Relaxed structures from a DFT study of interstitial Ni in Ni2Al3 (P-3m1)

They can include metastable forms and reference structures, such as a clean host or a free molecule. Learned potentials proposed many of the starting structures, and made any amorphous part.

A periodic cell (Al81Ni55), relaxed in r2SCAN:
136
Lattice="-6.009 -10.4079 0 -12.018 0 0 0 0 -14.5993" pbc="T T T"
Al -4.006 0 -14.594
Ni -14.056 -8.075 -13.873
Ni -10.015 -8.099 -13.891
Ni -5.973 -8.075 -13.873
Ni -4.006 -4.667 -13.873
Ni -12.016 -4.625 -13.89
Ni -8.014 -4.625 -13.89
Ni -10.015 -1.159 -13.89
Ni -6.005 -1.155 -13.891
Ni -2.006 -1.155 -13.891
Al -16.024 -9.312 -12.909
Al -12.015 -9.253 -12.893
Al -8.014 -9.253 -12.893
Al -13.968 -5.752 -12.909
Al -10.015 -5.784 -12.888
Al -6.061 -5.752 -12.909
Al -12.019 -2.312 -12.888
Al -8.01 -2.312 -12.888
Al -4.006 -2.31 -12.893
Ni -4.006 -6.939 -12.168
Al -13.969 -8.125 -11.426
Al -10.015 -8.094 -11.446
Al -6.061 -8.125 -11.426
Al -12.015 -4.624 -11.442
Al -8.014 -4.625 -11.442
Al -4.006 -4.566 -11.426
Al -10.015 -1.159 -11.442
Al -6.01 -1.157 -11.446
Al -2.001 -1.157 -11.446
Ni -16.024 -9.211 -10.462
Ni -14.056 -5.803 -10.462
Ni -5.973 -5.803 -10.462
Ni -12.016 -9.253 -10.445
Ni -8.014 -9.253 -10.445
Ni -10.015 -5.779 -10.444
Ni -12.015 -2.315 -10.444
Ni -8.015 -2.315 -10.444
Ni -4.006 -2.311 -10.445
Al -12.018 -6.934 -9.732
Al -8.011 -6.934 -9.732
Al -14.017 -3.472 -9.733
Al -10.015 -3.469 -9.741
Al -6.012 -3.472 -9.732
Al -12.014 -0.002 -9.732
Al -8.015 -0.002 -9.732
Al -4.006 0 -9.732
Al -4.006 -6.939 -9.63
Ni -14.009 -8.102 -9.005
Ni -10.015 -8.098 -9.023
Ni -6.02 -8.102 -9.005
Ni -12.016 -4.625 -9.023
Ni -8.013 -4.625 -9.023
Ni -4.006 -4.613 -9.005
Ni -10.015 -1.159 -9.023
Ni -6.006 -1.155 -9.023
Ni -2.005 -1.155 -9.023
Al -16.023 -9.262 -8.02
Al -12.012 -9.255 -8.017
Al -8.018 -9.255 -8.017
Al -14.011 -5.777 -8.02
Al -10.015 -5.79 -8.024
Al -6.018 -5.777 -8.02
Al -12.024 -2.309 -8.024
Al -8.005 -2.309 -8.024
Al -4.006 -2.306 -8.017
Al -14.02 -8.095 -6.574
Al -10.015 -8.096 -6.576
Al -6.009 -8.095 -6.574
Al -12.017 -4.625 -6.58
Al -8.012 -4.625 -6.58
Al -4.006 -4.625 -6.574
Al -10.015 -1.157 -6.58
Al -6.008 -1.156 -6.576
Al -2.003 -1.156 -6.576
Ni -16.024 -9.252 -5.58
Ni -12.016 -9.252 -5.575
Ni -8.013 -9.252 -5.575
Ni -14.02 -5.782 -5.58
Ni -10.015 -5.781 -5.585
Ni -6.009 -5.782 -5.58
Ni -12.017 -2.313 -5.585
Ni -8.012 -2.313 -5.585
Ni -4.006 -2.311 -5.575
Al -12.017 -6.939 -4.868
Al -8.012 -6.939 -4.868
Al -4.006 -6.939 -4.868
Al -10.015 -3.469 -4.867
Al -6.009 -3.469 -4.868
Al -2.002 -3.469 -4.868
Al -8.011 -0.001 -4.868
Al -4.006 0 -4.869
Al 0 -0.001 -4.868
Ni -14.02 -8.095 -4.155
Ni -10.015 -8.096 -4.151
Ni -6.009 -8.095 -4.155
Ni -12.016 -4.625 -4.16
Ni -8.013 -4.625 -4.16
Ni -4.006 -4.625 -4.155
Ni -10.015 -1.158 -4.16
Ni -6.008 -1.156 -4.151
Ni -2.003 -1.156 -4.151
Al -16.024 -9.252 -3.161
Al -12.017 -9.252 -3.155
Al -8.012 -9.252 -3.155
Al -14.02 -5.782 -3.161
Al -10.015 -5.781 -3.16
Al -6.009 -5.782 -3.161
Al -12.017 -2.313 -3.16
Al -8.012 -2.313 -3.16
Al -4.006 -2.312 -3.155
Al -14.011 -8.101 -1.716
Al -10.015 -8.087 -1.712
Al -6.018 -8.101 -1.716
Al -12.012 -4.622 -1.718
Al -8.018 -4.622 -1.718
Al -4.006 -4.615 -1.716
Al -10.015 -1.163 -1.718
Al -6.015 -1.161 -1.712
Al -1.996 -1.161 -1.712
Ni -16.024 -9.264 -0.731
Ni -12.016 -9.253 -0.713
Ni -8.013 -9.253 -0.713
Ni -14.01 -5.776 -0.731
Ni -10.015 -5.779 -0.712
Ni -6.02 -5.776 -0.731
Ni -12.015 -2.314 -0.712
Ni -8.014 -2.315 -0.712
Ni -4.006 -2.311 -0.713
Al -4.006 -6.939 -0.106
Al -14.017 -10.406 -0.003
Al -6.012 -10.406 -0.003
Al -12.018 -6.943 -0.003
Al -8.011 -6.943 -0.003
Al -10.015 -3.469 -0.004
Al -6.005 -3.467 -0.003
Al -2.006 -3.467 -0.003

A periodic cell (Al81Ni55), relaxed in r2SCAN:
136
Lattice="-6.009 -10.4079 0 -12.018 0 0 0 0 -14.5993" pbc="T T T"
Al -14.021 -10.407 -14.588
Ni -14.021 -8.097 -13.888
Ni -10.014 -8.095 -13.884
Ni -6.01 -8.094 -13.882
Ni -12.017 -4.625 -13.892
Ni -8.011 -4.625 -13.884
Ni -4.01 -4.625 -13.886
Ni -10.012 -1.153 -13.888
Ni -6.009 -1.155 -13.89
Ni -2.004 -1.152 -13.886
Al -12.015 -9.25 -12.888
Al -16.026 -9.249 -12.89
Al -8.01 -9.246 -12.889
Al -14.025 -5.782 -12.89
Al -10.007 -5.786 -12.889
Al -6.012 -5.785 -12.889
Al -12.019 -2.308 -12.89
Al -8.011 -2.314 -12.888
Al -4 -2.315 -12.887
Al -14.026 -8.103 -11.451
Al -11.995 -4.638 -11.465
Al -6.008 -1.156 -11.451
Al -10.01 -1.147 -11.451
Al -10.01 -8.101 -11.443
Al -6.001 -8.099 -11.44
Al -8.004 -4.625 -11.443
Al -4.031 -4.646 -11.44
Al -1.997 -1.123 -11.44
Ni -14.028 -5.801 -10.465
Ni -12.004 -2.296 -10.465
Ni -4.017 -2.305 -10.458
Ni -16.02 -9.253 -10.439
Ni -12.014 -9.262 -10.445
Ni -8.005 -9.247 -10.442
Ni -10.006 -5.786 -10.442
Ni -6.009 -5.789 -10.442
Ni -8 -2.309 -10.445
Al -2.004 -3.467 -9.956
Al -12.006 -6.941 -9.786
Al -10.006 -3.477 -9.787
Al -9.995 -10.406 -9.728
Al -8.023 -6.931 -9.707
Al -4.001 -6.931 -9.716
Al -6 -3.485 -9.728
Al -8.006 -0.003 -9.737
Al -0.003 -0.006 -9.716
Ni -12.085 -4.586 -9.067
Ni -14.011 -8.111 -9.025
Ni -10.018 -8.086 -9.019
Ni -6.01 -8.094 -9.021
Ni -8.021 -4.626 -9.019
Ni -3.92 -4.598 -8.972
Ni -9.996 -1.156 -9.025
Ni -6.009 -1.155 -9.021
Ni -1.983 -1.243 -8.972
Al -16.031 -9.246 -8.027
Al -12.007 -9.242 -8.019
Al -8.013 -9.22 -8.036
Al -13.895 -5.931 -8.024
Al -6.036 -5.795 -8.036
Al -10.142 -5.708 -7.985
Al -11.826 -2.346 -8.024
Al -8.014 -2.326 -8.019
Al -4.088 -2.264 -8.037
Al -13.921 -3.526 -7.177
Al -14.044 -8.14 -6.563
Al -10.002 -8.081 -6.583
Al -6.008 -8.095 -6.573
Ni -11.943 -4.667 -6.6
Al -4.136 -4.707 -6.554
Al -8.017 -4.642 -6.583
Al -9.986 -1.113 -6.563
Al -6.027 -1.145 -6.564
Al -1.996 -1.002 -6.554
Ni -16.03 -9.247 -5.575
Ni -12.021 -9.243 -5.577
Ni -8.011 -9.229 -5.569
Ni -9.987 -5.797 -5.552
Ni -6.028 -5.792 -5.569
Ni -14.059 -5.684 -5.597
Ni -3.92 -2.361 -5.609
Ni -12.122 -2.327 -5.596
Ni -8.02 -2.313 -5.577
Al -12.036 -6.878 -5.019
Al -10.076 -3.482 -5.019
Al -10.026 -10.407 -4.859
Al -6.015 -3.459 -4.859
Al -14.022 -10.406 -4.844
Al -16.015 -6.937 -4.85
Al -8.02 -6.933 -4.836
Al -12.014 -0.007 -4.85
Al -14.019 -3.469 -4.532
Ni -14.01 -8.088 -4.157
Ni -10.03 -8.084 -4.158
Ni -6.014 -8.091 -4.152
Ni -8.028 -4.616 -4.158
Ni -10.015 -1.168 -4.157
Ni -6.015 -1.152 -4.155
Ni -12.01 -4.63 -4.136
Ni -4.031 -4.629 -4.128
Ni -2.011 -1.132 -4.128
Al -16.03 -9.247 -3.156
Al -12.01 -9.222 -3.161
Al -8.033 -2.333 -3.161
Al -8.022 -9.243 -3.145
Al -14.006 -5.832 -3.145
Al -10.034 -5.77 -3.148
Al -6.021 -5.776 -3.145
Al -11.967 -2.3 -3.145
Al -4.052 -2.285 -3.145
Al -14.023 -8.106 -1.706
Al -10.016 -8.087 -1.71
Al -6.01 -8.093 -1.708
Al -12.028 -4.619 -1.713
Al -8.019 -4.627 -1.71
Al -4 -4.624 -1.708
Al -2 -1.161 -1.708
Al -10.005 -1.148 -1.706
Al -6.029 -1.144 -1.712
Ni -16.024 -9.251 -0.715
Ni -12.02 -9.249 -0.715
Ni -8.012 -9.247 -0.708
Ni -14.023 -5.785 -0.707
Ni -10.015 -5.781 -0.707
Ni -6.012 -5.782 -0.708
Ni -12.016 -2.308 -0.707
Ni -8.014 -2.311 -0.715
Ni -4.01 -2.31 -0.708
Al -10.016 -10.405 -0.004
Al -6.009 -10.406 -0.001
Al -12.018 -6.937 0
Al -8.014 -6.936 -0.004
Al -4.007 -6.938 -0.001
Al -10.016 -3.468 0
Al -6.011 -3.468 -0.004
Al -2.003 -3.468 0.001

A periodic cell (Al81Ni55), relaxed in r2SCAN:
136
Lattice="-6.009 -10.4079 0 -12.018 0 0 0 0 -14.5993" pbc="T T T"
Al -4.002 -0.002 -14.593
Al -0.005 -0.002 -14.593
Ni -14.021 -8.057 -13.855
Ni -10.048 -8.08 -13.879
Ni -5.977 -8.08 -13.879
Ni -12.026 -4.676 -13.856
Ni -3.999 -4.676 -13.856
Ni -8.012 -4.622 -13.895
Ni -10.017 -1.159 -13.891
Ni -6.007 -1.159 -13.891
Ni -2.003 -1.164 -13.892
Al -16.02 -9.318 -12.91
Al -12.022 -9.318 -12.911
Al -8.012 -9.265 -12.898
Al -14.021 -5.763 -12.921
Al -9.941 -5.756 -12.911
Al -6.084 -5.756 -12.911
Al -12.019 -2.31 -12.888
Al -8.012 -2.309 -12.885
Al -4.005 -2.31 -12.888
Ni -11.967 -6.954 -12.216
Ni -4.057 -6.954 -12.216
Al -14.021 -8.09 -11.392
Al -9.954 -8.128 -11.426
Al -6.07 -8.128 -11.426
Al -11.981 -4.583 -11.413
Al -8.012 -4.618 -11.431
Al -4.043 -4.583 -11.413
Al -10.022 -1.159 -11.44
Al -6.003 -1.159 -11.44
Al -2.003 -1.165 -11.441
Ni -16.02 -9.186 -10.463
Ni -12.022 -9.185 -10.463
Ni -10.058 -5.803 -10.456
Ni -5.966 -5.803 -10.456
Ni -8.012 -9.257 -10.446
Ni -12.034 -2.332 -10.443
Ni -8.012 -2.31 -10.438
Ni -3.99 -2.332 -10.443
Al -15.951 -6.886 -9.674
Al -12.091 -6.886 -9.674
Al -8.012 -6.931 -9.725
Al -14.021 -3.513 -9.673
Al -10.002 -3.464 -9.735
Al -6.023 -3.464 -9.735
Al -12.01 -0.001 -9.732
Al -8.012 -0.001 -9.748
Al -4.014 -0.001 -9.732
Ni -14.021 -8.137 -8.976
Ni -10.018 -8.093 -9.012
Ni -6.007 -8.093 -9.012
Ni -11.989 -4.589 -8.993
Ni -8.012 -4.625 -9.021
Ni -4.036 -4.589 -8.993
Ni -2.003 -1.151 -9.023
Ni -10.015 -1.149 -9.026
Ni -6.01 -1.149 -9.025
Al -14.021 -5.776 -8.087
Al -16.029 -9.254 -8.018
Al -12.013 -9.254 -8.018
Al -8.012 -9.253 -8.017
Al -10.014 -5.784 -8.021
Al -6.011 -5.784 -8.02
Al -12.015 -2.29 -8.014
Al -8.012 -2.302 -8.023
Al -4.01 -2.29 -8.014
Al -14.021 -8.082 -6.572
Al -10.016 -8.095 -6.574
Al -6.008 -8.095 -6.574
Al -12.031 -4.627 -6.579
Al -8.012 -4.626 -6.582
Al -3.993 -4.627 -6.579
Al -2.003 -1.154 -6.573
Al -10.015 -1.148 -6.575
Al -6.01 -1.148 -6.575
Ni -8.012 -9.251 -5.573
Ni -16.026 -9.25 -5.574
Ni -12.016 -9.249 -5.574
Ni -14.021 -5.779 -5.587
Ni -10.016 -5.782 -5.583
Ni -6.008 -5.782 -5.583
Ni -12.019 -2.309 -5.576
Ni -8.012 -2.311 -5.592
Ni -4.006 -2.309 -5.576
Al -10.014 -10.407 -4.868
Al -6.01 -10.407 -4.868
Al -12.02 -6.936 -4.87
Al -8.012 -6.938 -4.868
Al -4.005 -6.936 -4.87
Al -10.015 -3.468 -4.872
Al -6.009 -3.468 -4.872
Al -2.003 -3.469 -4.87
Al -8.012 0.001 -4.869
Ni -14.021 -8.098 -4.157
Ni -12.015 -4.622 -4.16
Ni -8.012 -4.623 -4.165
Ni -4.009 -4.622 -4.16
Ni -10.016 -1.157 -4.154
Ni -6.008 -1.157 -4.154
Ni -10.014 -8.095 -4.15
Ni -6.011 -8.095 -4.15
Ni -2.003 -1.155 -4.143
Al -16.025 -9.254 -3.16
Al -12.018 -9.253 -3.16
Al -8.012 -9.254 -3.154
Al -14.021 -5.782 -3.171
Al -10.017 -5.78 -3.164
Al -6.008 -5.78 -3.164
Al -12.018 -2.315 -3.156
Al -8.012 -2.313 -3.164
Al -4.007 -2.315 -3.156
Al -14.021 -8.106 -1.721
Al -10.005 -8.097 -1.716
Al -6.019 -8.097 -1.716
Al -12.016 -4.615 -1.716
Al -8.012 -4.616 -1.725
Al -4.009 -4.615 -1.717
Al -10.009 -1.172 -1.715
Al -6.015 -1.172 -1.715
Al -2.003 -1.166 -1.708
Ni -14.021 -5.774 -0.752
Ni -16.026 -9.27 -0.73
Ni -12.017 -9.27 -0.73
Ni -8.012 -9.253 -0.708
Ni -10.004 -5.774 -0.73
Ni -6.021 -5.774 -0.73
Ni -12.018 -2.321 -0.705
Ni -8.012 -2.318 -0.71
Ni -4.006 -2.321 -0.705
Al -16.024 -6.947 -0.122
Al -12.018 -6.947 -0.122
Al -8.012 -6.949 -0.011
Al -14.021 -3.475 0
Al -10.023 -3.471 0.001
Al -6.002 -3.471 0.001
Al -8.012 0.001 -0.008

A periodic cell (Al81Ni55), relaxed in r2SCAN:
136
Lattice="-6.009 -10.4079 0 -12.018 0 0 0 0 -14.5993" pbc="T T T"
Al -14.006 -10.387 -14.585
Al -9.999 -10.387 -14.585
Al -12.002 -6.913 -14.586
Al -7.993 -6.912 -14.585
Al -3.994 -6.912 -14.585
Al -9.996 -3.442 -14.585
Al -5.994 -3.444 -14.577
Al -1.991 -3.442 -14.585
Ni -14.004 -8.069 -13.873
Ni -10.001 -8.069 -13.873
Ni -5.993 -8.111 -13.856
Ni -12.002 -4.603 -13.873
Ni -7.994 -4.599 -13.874
Ni -3.994 -4.599 -13.874
Ni -10.035 -1.111 -13.856
Ni -5.994 -1.135 -13.874
Ni -1.952 -1.111 -13.856
Al -15.956 -9.196 -12.892
Al -12.003 -9.228 -12.871
Al -8.049 -9.196 -12.892
Al -14.007 -5.756 -12.871
Al -9.998 -5.756 -12.871
Al -5.994 -5.754 -12.876
Al -12.003 -2.348 -12.892
Al -7.994 -2.289 -12.876
Al -3.993 -2.289 -12.876
Ni -18.011 -10.383 -12.151
Al -14.003 -8.069 -11.425
Al -10.002 -8.069 -11.425
Al -5.993 -8.01 -11.409
Al -12.003 -4.603 -11.425
Al -7.998 -4.601 -11.429
Al -3.989 -4.601 -11.429
Al -9.947 -1.161 -11.409
Al -2.04 -1.161 -11.409
Al -5.994 -1.13 -11.429
Ni -16.044 -9.247 -10.445
Ni -12.003 -9.223 -10.427
Ni -7.961 -9.247 -10.445
Ni -14.002 -5.759 -10.427
Ni -10.003 -5.759 -10.427
Ni -5.993 -5.755 -10.428
Ni -7.995 -2.289 -10.428
Ni -3.993 -2.289 -10.428
Ni -12.003 -2.247 -10.445
Al -14.006 -10.378 -9.716
Al -9.999 -10.378 -9.716
Al -16.005 -6.916 -9.715
Al -12.002 -6.913 -9.723
Al -8 -6.916 -9.716
Al -14.002 -3.446 -9.716
Al -10.003 -3.446 -9.716
Al -5.994 -3.444 -9.715
Al -5.994 -10.383 -9.613
Ni -14.004 -8.069 -9.006
Ni -10.001 -8.069 -9.006
Ni -5.994 -8.057 -8.988
Ni -12.003 -4.603 -9.006
Ni -7.994 -4.599 -9.006
Ni -3.993 -4.599 -9.006
Ni -9.988 -1.138 -8.988
Ni -5.994 -1.134 -9.006
Ni -1.999 -1.138 -8.988
Al -15.999 -9.221 -8.003
Al -12.003 -9.234 -8.007
Al -8.006 -9.221 -8.003
Al -14.012 -5.753 -8.007
Al -9.993 -5.753 -8.007
Al -5.994 -5.75 -8
Al -12.002 -2.299 -8.003
Al -7.991 -2.291 -8
Al -3.997 -2.291 -8
Al -14.005 -8.07 -6.563
Al -10 -8.07 -6.563
Al -5.994 -8.069 -6.557
Al -12.002 -4.601 -6.563
Al -7.996 -4.6 -6.559
Al -3.991 -4.6 -6.559
Al -9.999 -1.132 -6.557
Al -5.994 -1.132 -6.559
Al -1.988 -1.132 -6.557
Ni -16.008 -9.226 -5.563
Ni -12.002 -9.226 -5.568
Ni -7.997 -9.226 -5.563
Ni -14.005 -5.757 -5.568
Ni -10 -5.757 -5.568
Ni -5.994 -5.755 -5.559
Ni -12.002 -2.288 -5.563
Ni -7.995 -2.288 -5.559
Ni -3.992 -2.288 -5.559
Al -14.005 -10.383 -4.851
Al -10 -10.383 -4.851
Al -5.993 -10.383 -4.851
Al -7.997 -6.913 -4.851
Al -3.99 -6.913 -4.851
Al -9.999 -3.445 -4.851
Al -5.994 -3.444 -4.852
Al -1.988 -3.445 -4.851
Al -12.002 -6.913 -4.85
Ni -14.004 -8.069 -4.143
Ni -10.001 -8.069 -4.143
Ni -5.994 -8.069 -4.138
Ni -12.003 -4.602 -4.143
Ni -7.996 -4.6 -4.133
Ni -3.991 -4.6 -4.133
Ni -9.999 -1.132 -4.138
Ni -5.994 -1.132 -4.133
Ni -1.988 -1.132 -4.138
Al -16.008 -9.226 -3.144
Al -12.002 -9.225 -3.143
Al -7.997 -9.226 -3.144
Al -14.005 -5.757 -3.143
Al -10 -5.757 -3.143
Al -5.994 -5.756 -3.138
Al -12.002 -2.288 -3.144
Al -7.996 -2.288 -3.138
Al -3.991 -2.288 -3.138
Al -14 -8.066 -1.701
Al -10.005 -8.066 -1.701
Al -5.994 -8.059 -1.699
Al -12.003 -4.607 -1.701
Al -8.003 -4.604 -1.695
Al -3.984 -4.604 -1.695
Al -9.99 -1.137 -1.699
Al -5.994 -1.123 -1.695
Al -1.997 -1.137 -1.699
Ni -15.997 -9.22 -0.714
Ni -12.003 -9.223 -0.696
Ni -8.008 -9.22 -0.714
Ni -14.003 -5.759 -0.696
Ni -10.002 -5.759 -0.696
Ni -5.994 -5.755 -0.696
Ni -12.003 -2.301 -0.714
Ni -7.995 -2.289 -0.696
Ni -3.992 -2.289 -0.696
Al -5.993 -10.383 -0.089

A periodic cell (Al81Ni55), relaxed in r2SCAN:
136
Lattice="-6.009 -10.4079 0 -12.018 0 0 0 0 -14.5993" pbc="T T T"
Al -11.985 -6.967 -14.597
Al -9.972 -3.48 -14.597
Al -5.989 -3.488 -14.585
Al -8 -0.005 -14.577
Al -3.978 -0.005 -14.586
Ni -14.006 -8.108 -13.888
Ni -6.052 -8.068 -13.936
Ni -11.994 -4.637 -13.891
Ni -3.963 -4.638 -13.894
Ni -9.995 -1.16 -13.888
Ni -5.986 -1.168 -13.89
Ni -1.97 -1.185 -13.894
Ni -9.906 -8.08 -13.842
Ni -7.968 -4.725 -13.841
Al -7.863 -9.413 -12.893
Al -12.022 -9.277 -12.905
Al -16.127 -9.19 -12.854
Al -14 -5.808 -12.889
Al -5.793 -5.828 -12.893
Al -10.074 -5.747 -12.907
Al -11.983 -2.315 -12.889
Al -7.99 -2.294 -12.905
Al -3.99 -2.32 -12.896
Al -7.889 -7.008 -12.047
Al -14.002 -8.124 -11.452
Ni -5.911 -8.149 -11.468
Al -9.979 -1.155 -11.452
Al -10.121 -8.19 -11.423
Al -12.013 -4.627 -11.434
Al -3.954 -4.595 -11.433
Al -7.981 -4.484 -11.423
Al -5.985 -1.169 -11.442
Al -2.002 -1.214 -11.433
Ni -8.027 -9.165 -10.466
Ni -9.906 -5.843 -10.479
Ni -6.089 -5.809 -10.466
Ni -15.973 -9.279 -10.421
Ni -12.013 -9.274 -10.438
Ni -14.006 -5.795 -10.447
Ni -11.998 -2.317 -10.447
Ni -7.988 -2.303 -10.438
Ni -3.988 -2.321 -10.445
Al -6.004 -10.36 -9.888
Al -4.043 -6.965 -9.888
Al -12 -6.941 -9.729
Al -13.998 -3.48 -9.714
Al -10.003 -3.481 -9.729
Al -5.981 -3.489 -9.719
Al -7.996 -0.007 -9.705
Al -3.973 -0.011 -9.719
Al -7.986 -6.952 -9.402
Ni -14.014 -8.098 -9.027
Ni -10.016 -8.111 -8.998
Ni -5.977 -8.112 -9.005
Ni -3.982 -4.65 -9.027
Ni -12 -4.634 -9.025
Ni -7.997 -4.614 -8.998
Ni -10.007 -1.159 -9.027
Ni -5.99 -1.165 -9.022
Ni -1.968 -1.162 -9.027
Al -16.019 -9.252 -8.017
Al -12.006 -9.258 -8.014
Al -7.973 -9.314 -8.015
Al -14.018 -5.815 -8.031
Al -10.038 -5.767 -8.014
Al -5.934 -5.782 -8.015
Al -11.986 -2.296 -8.031
Al -7.998 -2.317 -8.014
Al -3.989 -2.321 -8.026
Al -14.005 -8.109 -6.58
Al -9.985 -8.106 -6.577
Al -5.995 -8.101 -6.582
Al -12.014 -4.626 -6.582
Al -7.986 -4.643 -6.577
Al -3.973 -4.63 -6.576
Al -9.993 -1.161 -6.58
Al -5.987 -1.167 -6.578
Al -1.981 -1.18 -6.576
Ni -16.001 -9.263 -5.577
Ni -11.998 -9.264 -5.578
Ni -7.99 -9.267 -5.577
Ni -13.999 -5.793 -5.585
Ni -9.995 -5.792 -5.578
Ni -5.983 -5.79 -5.576
Ni -11.996 -2.323 -5.585
Ni -7.989 -2.321 -5.578
Ni -3.982 -2.325 -5.585
Al -16.001 -6.95 -4.869
Al -11.996 -6.95 -4.873
Al -7.989 -6.95 -4.868
Al -13.997 -3.481 -4.858
Al -9.992 -3.479 -4.873
Al -5.986 -3.48 -4.871
Al -11.995 -0.011 -4.869
Al -7.99 -0.01 -4.873
Al -3.983 -0.012 -4.871
Ni -13.996 -8.107 -4.154
Ni -9.995 -8.107 -4.156
Ni -5.985 -8.107 -4.162
Ni -11.994 -4.637 -4.161
Ni -7.99 -4.634 -4.156
Ni -3.98 -4.636 -4.158
Ni -9.991 -1.169 -4.154
Ni -5.986 -1.168 -4.153
Ni -1.98 -1.171 -4.158
Al -15.993 -9.268 -3.159
Al -11.997 -9.267 -3.16
Al -7.992 -9.264 -3.161
Al -13.996 -5.796 -3.159
Al -9.986 -5.797 -3.158
Al -5.987 -5.79 -3.16
Al -11.992 -2.324 -3.159
Al -7.986 -2.32 -3.16
Al -3.984 -2.323 -3.16
Al -13.989 -8.107 -1.713
Al -10.016 -8.127 -1.71
Al -5.963 -8.12 -1.734
Al -11.993 -4.638 -1.721
Al -7.983 -4.605 -1.71
Al -3.977 -4.628 -1.721
Al -9.987 -1.175 -1.713
Al -5.977 -1.173 -1.71
Al -1.984 -1.177 -1.721
Ni -15.992 -9.268 -0.712
Ni -11.994 -9.271 -0.712
Ni -7.995 -9.283 -0.735
Ni -13.985 -5.791 -0.715
Ni -10.003 -5.787 -0.729
Ni -5.971 -5.778 -0.735
Ni -11.991 -2.336 -0.715
Ni -7.982 -2.321 -0.712
Ni -3.978 -2.327 -0.71
Al -7.99 -6.949 -0.226
Al -15.991 -6.959 -0.057
Al -11.983 -0.015 -0.057
Al -13.991 -3.485 -0.007
